Relaxed surfaces of K2Ba5Nb8O26 (Immm)

Miller indices refer to the conventional cell with roughly a = 4.0 Å, b = 7.9 Å, c = 39.3 Å. A slab's termination, or an adsorbate's site, needn't be the most stable one. Unless it was free, the lattice is the bulk crystal's, which may come from another functional.

A (132) slab (25 Ba, 10 K, 40 Nb and 130 O atoms), relaxed in r2SCAN with the first 87 atoms held:
205
Lattice="14.3681 0 0 -3.8674 19.4489 0 0 0 28.6497" pbc="T T F"
O 1.111 3.741 12.04
K -1.658 9.036 12.079
Ba 0 19.198 12.129
K 5.526 9.911 12.179
O 2.756 15.206 12.219
O 8.296 5.939 12.292
Nb 1.102 6.33 12.323
O 11.051 1.811 12.365
O 1.041 8.076 12.429
O -1.658 12.898 12.521
Nb 2.791 17.125 12.49
O 9.971 17.111 12.484
Ba 3.867 3.956 12.61
O 2.712 19.144 12.602
O 8.225 10.767 12.737
Ba 5.526 14.852 12.744
O 11.051 5.843 12.826
Nb 6.658 1.687 12.949
O 13.839 1.702 12.946
Nb 8.286 12.491 13.027
O -1.658 17.073 12.998
O 6.624 3.618 13.118
O 1.112 12.88 13.085
O 8.295 15.078 13.336
O -0.561 5.815 13.369
Nb 6.632 6.204 13.427
O 2.209 1.623 13.456
O 1.08 16.994 13.508
Nb 8.261 17.009 13.505
O 3.867 12.852 13.628
Ba 9.393 3.844 13.71
O 6.694 7.928 13.717
Ba 11.051 14.739 13.844
O 2.209 5.797 13.933
O 8.339 19.001 13.852
O 4.947 1.584 13.97
Nb 12.128 1.571 13.964
O -0.49 10.62 14.025
Nb -0.552 12.365 14.131
O 3.867 16.884 14.089
O 12.163 3.49 14.235
O 6.623 12.757 14.162
K 9.393 8.784 14.275
Ba -3.317 18.947 14.325
K 2.209 9.66 14.375
O -0.561 14.955 14.414
O 4.979 5.687 14.487
Nb 12.154 6.079 14.518
O 7.735 1.56 14.561
O 12.092 7.824 14.625
O 9.393 12.647 14.717
Nb -0.526 16.874 14.686
O 6.655 16.86 14.679
Ba 0.551 3.705 14.806
O -0.605 18.892 14.798
O 4.908 10.516 14.933
Ba 2.209 14.6 14.94
O 7.735 5.592 15.022
Nb 3.341 1.436 15.145
O 10.522 1.45 15.141
Nb 4.97 12.24 15.223
O 9.393 16.822 15.194
O 3.307 3.366 15.313
O -2.205 12.629 15.281
O 4.979 14.827 15.532
O 10.491 5.564 15.564
Nb 3.316 5.953 15.622
O 13.26 1.372 15.651
O -2.237 16.743 15.704
Nb 4.944 16.758 15.701
O 0.551 12.601 15.824
Ba 6.076 3.593 15.905
O 3.377 7.677 15.913
Ba 7.735 14.488 16.039
O 5.023 18.75 16.047
O 13.26 5.546 16.129
O 1.631 1.333 16.166
Nb 8.811 1.319 16.159
O 10.561 10.369 16.221
Nb 10.5 12.114 16.327
O 0.551 16.633 16.285
O 8.846 3.239 16.431
O 3.307 12.506 16.358
K 6.076 8.533 16.471
Ba 7.735 18.695 16.521
K -1.108 9.409 16.571
O 10.491 14.703 16.61
O 1.501 17.842 7.679
Ba 7.109 0.27 7.854
O -0.43 5.88 7.967
O 5.363 2.578 8.302
O 6.026 13.641 8.625
O 4.701 5.664 8.956
O 0.824 15.505 8.966
O 4.486 17.986 9.032
Ba 1.396 4.363 9.062
Nb 0.646 17.287 9.17
O 8.47 2.009 9.254
O 6.758 16.562 9.302
O 4.335 0.066 9.437
Nb -1.078 6.847 9.358
O -0.594 8.557 9.414
Ba 3.471 15.125 9.387
Nb 4.453 1.861 9.67
O 8.835 6.591 9.739
O 6.471 10.839 9.708
K 1.788 9.691 9.826
K 8.906 9.701 9.814
O 10.575 17.057 9.811
Ba 7.365 4.492 9.858
Nb 6.08 12.551 10.032
O -2.499 13.992 10.016
O -0.085 2.36 10.132
O 11.612 6.393 10.134
O 4.203 8.412 10.099
O 10.434 0.158 10.18
O 2.765 2.457 10.302
O 11.394 11 10.3
O -1.085 17.265 10.295
Nb 5.877 17.8 10.251
Nb 4.311 6.667 10.387
O 1.866 13.091 10.423
Ba 8.698 15.432 10.372
Nb 9.66 1.88 10.665
O 10.045 3.715 10.681
O 0.025 5.963 10.67
O 1.759 17.358 10.714
O 4.476 13.003 10.958
O 2.645 5.952 11.061
Nb 11.473 12.601 11.066
O 5.494 2.057 11.225
Nb 9.885 6.63 11.235
Nb -2.817 17.536 11.196
O 7.303 13.206 11.392
Ba 0.022 14.783 11.393
O 4.476 17.028 11.446
O -2.668 19.393 11.375
Ba 12.499 4.052 11.523
Nb 0.846 1.964 11.627
O 5.559 6.045 11.711
O 10.019 8.335 11.694
O 8.299 1.786 11.945
O 2.809 10.752 11.917
O 9.853 13.101 11.95
O 7.157 17.125 11.904
Nb 2.71 12.523 11.958
O 1.762 5.388 16.687
Nb 8.914 5.815 16.732
O 8.771 7.578 16.805
O 4.44 1.291 16.908
O 6.061 12.361 16.905
O 1.603 10.083 16.956
O 3.315 16.47 16.975
Ba 11.725 3.459 17.082
Nb 10.52 16.656 17.065
O 10.48 18.607 17.054
O 4.334 5.199 17.181
Ba -1.173 14.443 17.151
O 6.132 16.446 17.334
Nb 1.685 11.783 17.406
O -0.005 3.086 17.462
Nb 0.116 1.193 17.584
O 7.246 1.322 17.556
Nb 0.184 5.926 17.62
O 8.94 12.467 17.612
O 9.979 1.143 17.825
Nb 1.709 16.751 17.767
O 7.139 5.252 17.873
O 0.258 7.668 17.853
O 8.742 16.466 17.945
O 11.566 12.445 17.961
O 9.825 5.261 18.243
Nb 7.283 11.682 18.23
Nb 5.611 0.797 18.255
O 7.42 9.926 18.41
O 12.676 0.913 18.513
O -0.021 12.129 18.481
O -2.765 16.193 18.486
Nb 5.436 5.832 18.621
K 9.899 8.835 18.718
Ba 4.417 13.814 18.706
O 1.422 15.267 18.666
Ba 2.418 3.469 18.768
O 5.112 7.574 18.815
K 2.668 8.642 18.793
O 1.877 18.37 18.837
O 1.315 1.175 18.915
O 2.719 11.908 18.902
O 0.483 5.218 19.237
Nb 7.022 16.543 19.186
Nb -1.69 11.677 19.327
Ba 8.483 3.408 19.406
O 12.231 9.953 19.382
Nb 10.922 1.066 19.456
O 5.388 1.838 19.636
Ba 10.109 14.331 19.574
O 11.086 2.836 19.728
O 6.616 12.519 19.66
O 7.035 18.359 19.725
O 5.259 16.154 19.812
O 4.873 4.854 19.996
O 7.895 15.395 20.252
O 9.316 0.989 20.509
Ba 4.383 18.284 20.586
O -2.317 12.709 20.663

A (114) slab (20 Ba, 8 K, 32 Nb and 104 O atoms), relaxed in r2SCAN with the first 74 atoms held:
164
Lattice="8.9086 0 0 -0.8881 20.596 0 0 0 30.4115" pbc="T T F"
O 1.776 0.82 12.234
O 0.098 3.149 12.198
O 5.352 8.33 12.161
O 2.68 19.062 12.321
O 4.451 16.932 12.479
O 6.15 14.75 12.58
O 8.014 12.48 12.736
O 0.897 10.405 12.926
O 2.668 7.98 12.976
O 8.023 0.541 13.087
O 4.552 5.691 13.136
Nb 3.554 0.912 13.216
O 1.817 16.636 13.341
Nb 6.277 16.621 13.338
Ba -0.003 19.03 13.253
Ba 3.559 14.427 13.455
Nb 0.841 12.233 13.571
O 5.301 12.218 13.568
Nb 4.453 7.346 13.693
Ba 7.122 9.825 13.656
O 3.455 2.568 13.773
O -0.016 7.717 13.822
O 5.339 0.278 13.933
O 6.222 18.449 13.983
O 8.014 16.375 14.173
O 0.968 14.105 14.329
O 2.668 11.922 14.43
O 4.438 9.792 14.588
O 7.909 5.109 14.711
O 6.231 7.438 14.675
O 1.767 20.524 14.748
Nb 7.124 0.294 14.891
Ba 3.559 18.4 14.92
K 0.885 3.099 14.974
Nb 0.841 16.02 14.968
O 5.301 16.033 14.976
K 5.339 3.926 15.279
Ba 1.776 9.22 15.333
O 0.034 11.588 15.277
Nb 4.494 11.6 15.285
Nb 8.009 6.73 15.362
O 7.223 1.915 15.542
O 3.569 7.096 15.505
O 8.014 20.182 15.578
O 0.897 17.828 15.665
O 2.668 15.698 15.823
O 4.367 13.516 15.924
O 6.231 11.246 16.08
O 0.885 6.747 16.32
O 8.023 9.172 16.27
O 5.352 19.904 16.431
O 2.769 4.457 16.48
Ba 7.122 17.796 16.597
Nb 0.883 20.275 16.56
O 0.034 15.402 16.685
Nb 4.494 15.388 16.682
Ba 1.776 13.193 16.799
O 3.518 10.985 16.913
Nb 7.967 10.999 16.915
Nb 2.669 6.112 17.037
Ba 5.339 8.591 17
O 1.672 1.334 17.118
O 7.109 6.483 17.166
O 4.438 17.215 17.327
O 2.668 19.64 17.277
O 6.231 15.141 17.517
O 8.094 12.871 17.673
O 0.885 10.688 17.774
O 2.655 8.559 17.932
O 4.448 6.205 18.02
O 6.126 3.876 18.055
O -0.016 19.291 18.092
Nb 4.453 19.657 18.235
Ba 1.776 17.167 18.264
O 7.403 13.287 7.389
O 2.434 8.832 7.457
K 4.592 5.862 8.531
O 4.643 1.312 8.624
Ba 5.482 11.664 8.6
O 3.782 13.845 8.668
Nb 8.153 14.146 8.732
O 7.832 16.087 8.727
Nb 2.79 9.414 9.066
O 7.076 9.666 9.068
O 0.924 13.483 9.121
O 2.755 11.306 9.37
O 7.735 19.136 9.359
O 4.531 8.979 9.541
Ba 1.734 20.512 9.637
O 6.516 6.84 9.772
Ba 5.088 15.73 9.79
O 0.85 1.554 9.868
Nb -0.752 17.547 9.971
Nb 5.378 2.097 10.066
O 5.045 3.863 10.146
Nb 2.716 13.493 10.133
O 7.081 13.556 10.106
O 3.693 17.863 10.094
Nb 6.416 8.494 10.37
Ba -0.015 10.978 10.408
O 1.661 8.825 10.456
O 7.088 1.446 10.586
O 0.94 17.759 10.637
O 2.672 15.283 10.793
O 4.431 13.146 11.091
O 6.198 11.145 11.192
O 4.359 1.11 11.357
O 8.066 8.644 11.425
O 7.021 17.321 11.433
Nb 0.032 1.56 11.516
O 0.842 6.198 11.531
Nb 2.739 17.35 11.623
Ba 5.346 19.658 11.597
O 1.805 12.715 11.786
K 2.653 4.311 11.859
K 7.172 5.176 11.966
Nb 0.885 7.832 12.136
Nb 6.247 12.831 12.062
Ba 3.572 10.449 12.153
O 3.436 14.881 18.285
Nb 7.983 14.767 18.438
O 7.036 10.291 18.492
K 7.974 1.712 18.623
K 3.623 2.746 18.727
O 5.389 0.704 18.813
Nb 6.131 5.435 18.84
O 1.82 5.869 18.832
Nb 2.686 10.218 18.804
Ba -0.072 8.175 18.885
O 8.018 16.634 18.891
O 6.163 18.916 18.885
O 0.928 14.649 19.206
O 4.471 10.235 19.302
O 2.311 12.134 19.543
O 7.947 5.634 19.749
O 3.562 18.713 19.757
Nb 2.766 13.86 19.988
Nb 7.868 18.856 19.958
O 0.984 3.16 20.098
O 7.112 14.364 20.095
Nb 0.765 4.948 20.153
O 5.962 8.227 20.265
O 1.962 9.462 20.348
Nb 6.319 10.034 20.297
O 5.172 5.169 20.352
O 4.551 13.795 20.458
Ba 5.198 16.507 20.504
Ba 3.575 7.163 20.604
O 0.824 18.159 20.591
O 7.898 20.505 20.593
O 8.037 9.938 20.929
O 7.186 17.789 21.305
Nb 2.458 18.77 21.353
O 5.708 11.41 21.542
O 1.501 5.676 21.61
Nb 6.31 13.304 21.584
O 2.027 14.057 21.631
Ba 0.976 11.396 21.842
Ba 0 15.681 21.786
K 1.303 1.415 22.099
O 8.048 13.043 22.168
O 3.092 17.326 22.209
O 2.304 20.274 22.292
O 5.864 14.612 22.688

A (011) slab (10 Ba, 4 K, 16 Nb and 52 O atoms), relaxed in r2SCAN with the first 36 atoms held:
82
Lattice="3.9856 0 0 1.9928 19.7293 0 0 0 31.0847" pbc="T T F"
Nb 3.986 7.633 12.27
O 1.993 7.25 12.358
Ba 3.986 16.386 12.496
O 3.986 5.079 12.781
O 1.993 14.448 12.895
O 1.993 3.189 13.138
Nb 3.986 3.194 13.233
O 3.986 1.188 13.502
K 1.993 10.64 13.681
O 3.986 18.936 13.959
Nb 1.993 18.969 14.048
O 3.986 7.617 14.304
O 1.993 17.059 14.379
Ba 1.993 5.769 14.685
O 3.986 14.897 14.849
Nb 1.993 14.511 14.92
O 3.986 3.642 15.123
O 1.993 12.823 15.381
O 3.986 10.123 15.703
O 1.993 19.305 15.961
O 1.993 8.049 16.235
Nb 3.986 8.436 16.165
Ba 3.986 17.177 16.4
O 3.986 5.888 16.706
O 1.993 15.33 16.781
Nb 3.986 3.978 17.036
O 1.993 4.011 17.126
K 3.986 12.307 17.404
O 3.986 2.029 17.583
O 1.993 0.029 17.947
Nb 3.986 0.024 17.851
O 3.986 8.499 18.189
O 1.993 17.868 18.304
Ba 1.993 6.561 18.589
O 3.986 15.697 18.726
Nb 1.993 15.314 18.814
O 3.986 8.297 7.985
O 1.993 17.379 8.086
O 1.993 6.297 8.331
Nb 3.986 6.649 8.513
Ba 3.986 15.418 8.601
O 3.986 4.282 8.829
O 1.993 2.371 9.114
O 1.993 13.802 9.084
Nb 3.986 2.415 9.295
O 3.986 0.474 9.541
K 3.986 10.832 9.768
Nb 1.993 18.024 9.756
O 3.986 18.157 10.008
O 3.986 6.79 10.403
O 1.993 16.278 10.526
Ba 1.993 4.876 10.754
Nb 1.993 13.672 10.973
O 3.986 14.09 10.959
O 3.986 2.781 11.135
O 1.993 11.904 11.216
Ba 1.993 0.628 11.579
O 3.986 9.346 11.961
O 1.993 18.634 12.083
O 3.986 4.313 19.001
O 1.993 13.601 19.124
Ba 1.993 2.589 19.505
O 3.986 11.043 19.868
O 3.986 0.437 19.95
O 1.993 8.856 20.126
Nb 3.986 9.275 20.112
Ba 3.986 18.071 20.331
O 3.986 6.669 20.559
O 1.993 16.157 20.682
O 1.993 4.79 21.077
Nb 3.986 4.923 21.328
K 1.993 12.115 21.317
O 3.986 2.744 21.544
Nb 3.986 0.802 21.79
O 1.993 0.847 21.971
O 3.986 9.145 22.001
O 1.993 18.664 22.256
Ba 1.993 7.528 22.484
Nb 1.993 16.298 22.571
O 3.986 16.65 22.754
O 3.986 5.568 22.998
O 1.993 14.65 23.1

A (101) slab (15 Ba, 6 K, 24 Nb and 78 O atoms), relaxed in r2SCAN with the first 43 atoms held:
123
Lattice="7.9674 0 0 -3.9837 19.4254 0 0 0 27.6936" pbc="T T F"
O -1.948 16.79 11.865
O 1.948 16.79 11.865
Ba 0 18.812 12.073
O 2.036 1.409 12.282
O 5.931 1.409 12.282
Ba 0 3.612 12.509
Ba 3.984 3.599 12.508
O 1.979 5.522 12.706
O 5.988 5.522 12.706
K 0 8.559 13.019
O -2.107 10.345 13.203
O 2.107 10.345 13.203
Nb -1.996 12.081 13.382
Nb 1.996 12.081 13.382
O 0 12.426 13.418
O 3.984 12.506 13.426
O -1.98 14.673 13.65
O 1.98 14.673 13.65
O 3.984 16.543 13.842
Nb -2.042 16.6 13.848
O 0 16.606 13.849
Nb 2.042 16.6 13.848
O -1.9 18.608 14.055
O 1.9 18.608 14.055
O 0 1.247 14.268
Nb 1.942 1.19 14.262
O 3.984 1.184 14.262
Nb 6.026 1.19 14.262
O 2.004 3.117 14.461
O 5.963 3.117 14.461
O 0 5.284 14.685
O 3.984 5.364 14.693
Nb 1.988 5.709 14.728
Nb 5.979 5.709 14.728
O 1.877 7.445 14.908
O 6.091 7.445 14.908
K 3.984 9.231 15.092
O -2.004 12.268 15.405
O 2.004 12.268 15.405
Ba 0 14.191 15.603
Ba 3.984 14.177 15.602
O -1.948 16.381 15.829
O 1.948 16.381 15.829
O 1.828 17.308 7.802
Ba 0.126 19.325 7.937
O 5.763 1.926 8.302
O 2.196 1.99 8.252
Ba 0 4.117 8.602
Ba 4.014 4.148 8.627
O 1.942 11.255 8.823
O 1.963 5.785 8.859
O 6.018 5.794 8.863
O -1.999 11.203 8.956
K 0.004 9.353 9.225
O -0.033 13.141 9.395
O 3.968 13.116 9.399
Nb 2.016 12.864 9.531
Nb 2.035 16.991 9.528
Nb -1.964 12.854 9.558
O -2.026 15.096 9.616
O 1.975 15.021 9.658
O -1.914 18.934 9.732
O -0.086 17.023 9.774
O 4 17.006 9.76
Nb -2.046 16.994 9.979
O 1.828 19.014 9.968
Nb 6.053 1.593 10.116
Nb 2.005 1.659 10.054
O 0.012 1.664 10.165
O 3.947 1.514 10.316
O 2.009 3.515 10.505
O 5.931 3.494 10.524
Nb 1.981 6.181 10.683
Nb 5.994 6.178 10.693
K 4.004 9.667 10.698
O 0.003 5.678 10.791
O 3.986 5.809 10.777
O 6.132 7.948 10.815
O 1.847 7.952 10.799
O -2.007 12.734 11.443
O 1.995 12.672 11.425
Ba 0.057 14.768 11.617
Ba 3.917 14.76 11.614
Ba -0.086 18.327 16.053
O 1.987 1.017 16.369
O 5.973 0.998 16.375
Ba 0.002 3.138 16.428
Ba 3.964 3.129 16.424
O 6.003 5.038 16.691
O 1.994 5.077 16.752
K -0.105 8.106 17.154
O 5.795 9.835 17.222
O 2.107 9.742 17.348
Nb 1.983 11.517 17.341
O 0.014 11.986 17.299
O 3.947 12.107 17.292
Nb -2.027 11.601 17.355
O -1.95 14.253 17.549
O 3.986 16.128 17.745
O 0.041 16.211 17.722
Nb 2.114 16.491 17.881
Nb -1.926 16.121 18.012
Nb 1.868 0.743 18.211
Nb 5.926 0.888 18.223
O -1.898 18.289 18.222
O 4.042 0.782 18.367
O 0.013 0.777 18.506
O 2.008 18.262 18.45
O 2.042 2.692 18.617
O 6.036 2.704 18.577
Nb 1.969 4.822 18.643
Nb 5.963 4.995 18.579
O 0.001 4.646 18.736
O 4.075 4.616 18.719
K 3.938 8.367 18.872
O 5.995 6.669 19.102
O 2.001 12.159 19.101
O -2.023 11.943 19.201
O 1.97 15.201 19.17
O 2.103 6.345 19.498
Ba 4.065 13.676 19.525
Ba -0.08 13.593 19.552
O -1.966 15.676 19.77

A (121) slab (20 Ba, 8 K, 32 Nb and 104 O atoms), relaxed in r2SCAN with the first 66 atoms held:
164
Lattice="11.2702 0 0 -4.2257 19.3742 0 0 0 27.9196" pbc="T T F"
K 5.635 10.075 11.884
O 8.371 10.993 11.87
O 2.899 10.981 12.032
Nb 2.82 12.728 12.08
Nb 8.45 12.728 12.075
Ba 0 15.048 12.247
Ba 5.635 15.035 12.246
O -2.809 15.326 12.276
O 2.809 15.327 12.259
Nb -2.853 17.261 12.373
Nb 2.853 17.256 12.443
O 2.753 19.276 12.49
O -2.753 19.267 12.619
Ba 0 19.272 12.555
Nb 1.373 1.913 12.666
Nb 7.079 1.908 12.737
O 7.035 3.844 12.834
O 1.417 3.842 12.851
Ba 4.226 4.121 12.863
Ba 9.861 4.134 12.864
Nb 1.405 6.441 13.029
Nb 7.046 6.441 13.034
O 1.327 8.188 13.078
O 7.125 8.177 13.24
K -1.409 9.094 13.225
O -1.409 12.972 13.508
O 1.417 13.017 13.52
O 7.034 13.018 13.502
O 4.226 13.051 13.514
O 1.377 17.144 13.781
O 4.226 17.099 13.809
O 7.074 17.14 13.843
O -1.409 17.162 13.813
O 0.03 1.82 14.139
O 2.816 1.802 14.106
O 5.603 1.825 14.077
O 8.451 1.865 14.111
O -0.01 5.948 14.399
O 5.643 5.946 14.417
O 8.451 5.913 14.406
O 2.816 5.993 14.412
K 2.816 9.87 14.694
O 5.552 10.788 14.68
O 0.08 10.776 14.842
Nb 0.001 12.523 14.89
Nb 5.631 12.524 14.885
Ba -2.819 14.843 15.057
Ba 2.816 14.83 15.056
O -0.01 15.122 15.069
O 5.642 15.121 15.086
Nb 5.598 17.056 15.183
Nb 0.034 17.051 15.254
O -0.066 19.072 15.3
Ba -2.819 19.067 15.365
O 5.699 19.062 15.429
Nb 4.26 1.703 15.547
Nb 9.824 1.708 15.476
O 4.216 3.639 15.644
O 9.868 3.638 15.661
Ba 1.407 3.916 15.673
Ba 7.042 3.93 15.674
Nb 4.227 6.236 15.845
Nb 9.857 6.236 15.839
O -1.492 7.983 15.888
K 7.042 8.889 16.035
O 4.306 7.972 16.05
O 6.248 13.323 7.954
O -0.049 13.919 8.26
O -2.357 17.458 8.393
O 2.715 2.663 8.544
O 0.518 17.048 8.468
O 3.987 17.451 8.554
O 5.689 2.339 8.702
Ba -2.964 14.942 8.664
O 3.633 6.467 8.852
K 8.3 9.57 8.922
O -0.143 11.024 8.925
O 9.805 3.205 8.983
O -0.065 6.667 9.109
Ba 2.398 15.477 9.132
O 9.957 0.094 9.238
O 8.336 6.706 9.212
Nb -0.855 17.878 9.297
Ba 6.645 0.075 9.416
Ba 1.532 4.781 9.415
O 5.979 10.897 9.443
O 6.01 15.766 9.389
Nb 5.728 12.641 9.519
Nb -0.047 12.674 9.547
O 3.995 0.253 9.649
Nb 5.46 17.484 9.649
Nb 4.087 2.412 9.653
Ba 7.017 4.473 9.744
Nb 9.923 1.792 10.039
K 1.326 9.007 10.036
O 4.295 4.177 10.298
Nb -1.45 6.9 10.288
Nb 4.152 6.808 10.522
O 4.136 13.212 10.586
O -1.338 8.641 10.706
O 4.01 8.555 10.705
O 1.429 13.193 10.684
O -1.516 13.262 10.653
O 7.088 13.285 10.717
O 1.655 17.337 10.984
O 8.417 1.997 11.137
O -1.239 17.219 11.076
O 7.16 17.507 11.055
O 4.45 17.351 11.205
O -0.002 2.154 11.266
O 5.686 1.934 11.439
O 2.813 2 11.451
O 5.766 6.226 11.545
O 2.749 6.117 11.631
O 0.011 6.05 11.748
O 8.479 6.033 11.794
O 1.422 12.93 16.204
O 7.018 12.777 16.344
O 4.249 12.893 16.267
O -1.285 12.839 16.466
O 7.139 16.925 16.593
O 1.452 16.664 16.717
O -1.3 17.125 16.738
O 4.365 16.964 16.84
O 8.373 1.827 16.912
O 5.612 1.594 16.99
O -0.053 1.744 17.096
O 2.83 1.744 17.166
O 5.585 5.58 17.339
O 8.503 5.69 17.266
O 2.544 10.274 17.342
O -0.104 5.775 17.408
O 2.933 5.784 17.358
K -0.06 9.699 17.36
O 8.624 10.348 17.401
Nb 8.446 12.105 17.429
Nb 2.779 12.03 17.672
Nb 2.835 17.057 17.882
Ba 0.149 14.456 18.01
O -2.496 15.056 17.951
Nb -2.963 16.804 18.003
Nb 7.24 1.149 18.297
Nb 1.264 1.474 18.352
Nb 7.063 6.277 18.4
Ba 5.715 14.034 18.418
O -2.861 18.971 18.417
Ba 4.439 3.498 18.49
Nb 1.435 5.55 18.483
O 1.59 3.678 18.703
O 6.794 8.005 18.685
O 2.401 18.701 18.712
K 4.582 9.431 18.828
O 4.245 12.076 18.819
O 1.44 12.53 18.822
Ba 9.466 3.527 18.954
O 2.895 15.664 18.98
O 7.927 12.617 19.061
O 8.795 0.907 19.331
O 6.7 2.578 19.258
O 7.182 16.73 19.477
O 7.396 5.302 19.861
O 0.444 1.686 19.985
O 1.486 6.455 19.969
Ba 6.308 18.867 20.38

A (101) slab (15 Ba, 6 K, 24 Nb and 78 O atoms), relaxed in r2SCAN with the first 44 atoms held:
123
Lattice="7.9674 0 0 -3.9837 19.4254 0 0 0 27.5095" pbc="T T F"
K 0 8.559 11.68
O -2.107 10.345 11.865
O 2.107 10.345 11.865
Nb -1.996 12.081 12.044
Nb 1.996 12.081 12.044
O 0 12.426 12.079
O 3.984 12.506 12.087
O -1.98 14.673 12.311
O 1.98 14.673 12.311
O 3.984 16.543 12.504
Nb -2.042 16.6 12.51
O 0 16.606 12.51
Nb 2.042 16.6 12.51
O -1.9 18.608 12.717
O 1.9 18.608 12.717
O 0 1.247 12.93
Nb 1.942 1.19 12.924
O 3.984 1.184 12.923
Nb 6.026 1.19 12.924
O 2.004 3.117 13.123
O 5.963 3.117 13.123
O 0 5.284 13.346
O 3.984 5.364 13.354
Nb 1.988 5.709 13.39
Nb 5.979 5.709 13.39
O 1.877 7.445 13.569
O 6.091 7.445 13.569
K 3.984 9.231 13.753
O -2.004 12.268 14.066
O 2.004 12.268 14.066
Ba 0 14.191 14.265
Ba 3.984 14.177 14.263
O -1.948 16.381 14.49
O 1.948 16.381 14.49
Ba 0 18.403 14.699
O 2.036 1 14.908
O 5.931 1 14.908
Ba 0 3.204 15.135
Ba 3.984 3.19 15.133
O 1.979 5.113 15.332
O 5.988 5.113 15.332
K 0 8.15 15.645
O 2.107 9.936 15.829
O 5.861 9.936 15.829
O -2.129 11.274 7.512
O 2.129 11.274 7.512
O 0 13.18 7.978
O 3.984 13.292 8.022
Nb -2 12.875 8.143
Nb 2 12.875 8.143
K 3.984 9.228 8.184
O -1.978 15.229 8.173
O 1.978 15.229 8.173
O 3.984 17.137 8.291
O -1.927 19.092 8.405
O 1.927 19.092 8.405
O 0 17.132 8.469
Nb -2.031 17.055 8.554
Nb 2.031 17.055 8.554
O 0 1.56 8.719
O 2.095 7.236 8.762
O 5.873 7.236 8.762
O 3.984 1.572 8.887
O 1.964 3.469 8.912
O 6.004 3.469 8.912
Nb 1.953 1.559 8.958
Nb 6.015 1.559 8.958
O 3.984 5.282 9.279
O 0 5.398 9.278
Nb 2.004 5.609 9.369
Nb 5.964 5.609 9.369
O -1.991 12.787 10.038
O 1.991 12.787 10.038
Ba 0 14.676 10.308
Ba 3.984 14.661 10.329
O -2 16.867 10.406
O 2 16.867 10.406
Ba 0 18.825 10.677
O 1.986 1.395 10.818
O 5.981 1.395 10.818
Ba 0 3.533 11.194
Ba 3.984 3.507 11.212
O 1.982 5.486 11.294
O 5.985 5.486 11.294
O 0 12.073 16.01
O 3.984 12.158 16.008
Nb -1.997 11.686 16.075
Nb 1.997 11.686 16.075
O -1.976 14.264 16.26
O 1.976 14.264 16.26
O 0 16.215 16.451
O 3.984 16.118 16.614
Nb -2.019 16.151 16.685
Nb 2.019 16.151 16.685
O -1.843 18.207 16.827
O 1.843 18.207 16.827
O 3.984 0.817 16.863
O 0 0.86 17.024
Nb 1.968 0.76 17.085
Nb 5.999 0.76 17.085
O 2.005 2.746 17.075
O 5.962 2.746 17.075
O 0 4.85 17.269
O 3.984 4.915 17.308
K 3.984 8.642 17.319
Nb 1.991 5.23 17.432
Nb 5.977 5.23 17.432
O 1.864 6.994 17.683
O 6.104 6.994 17.683
O -2.024 11.996 17.935
O 2.024 11.996 17.935
Ba 0 13.665 18.158
Ba 3.984 13.675 18.183
O -1.786 15.853 18.498
O 1.786 15.853 18.498
Ba 0 17.963 18.819
O 2.181 0.728 18.932
O 5.786 0.728 18.932
Ba 0 2.772 19.043
Ba 3.984 2.854 19.04
O 1.904 4.585 19.209
O 6.063 4.585 19.209
K 0 6.777 19.552
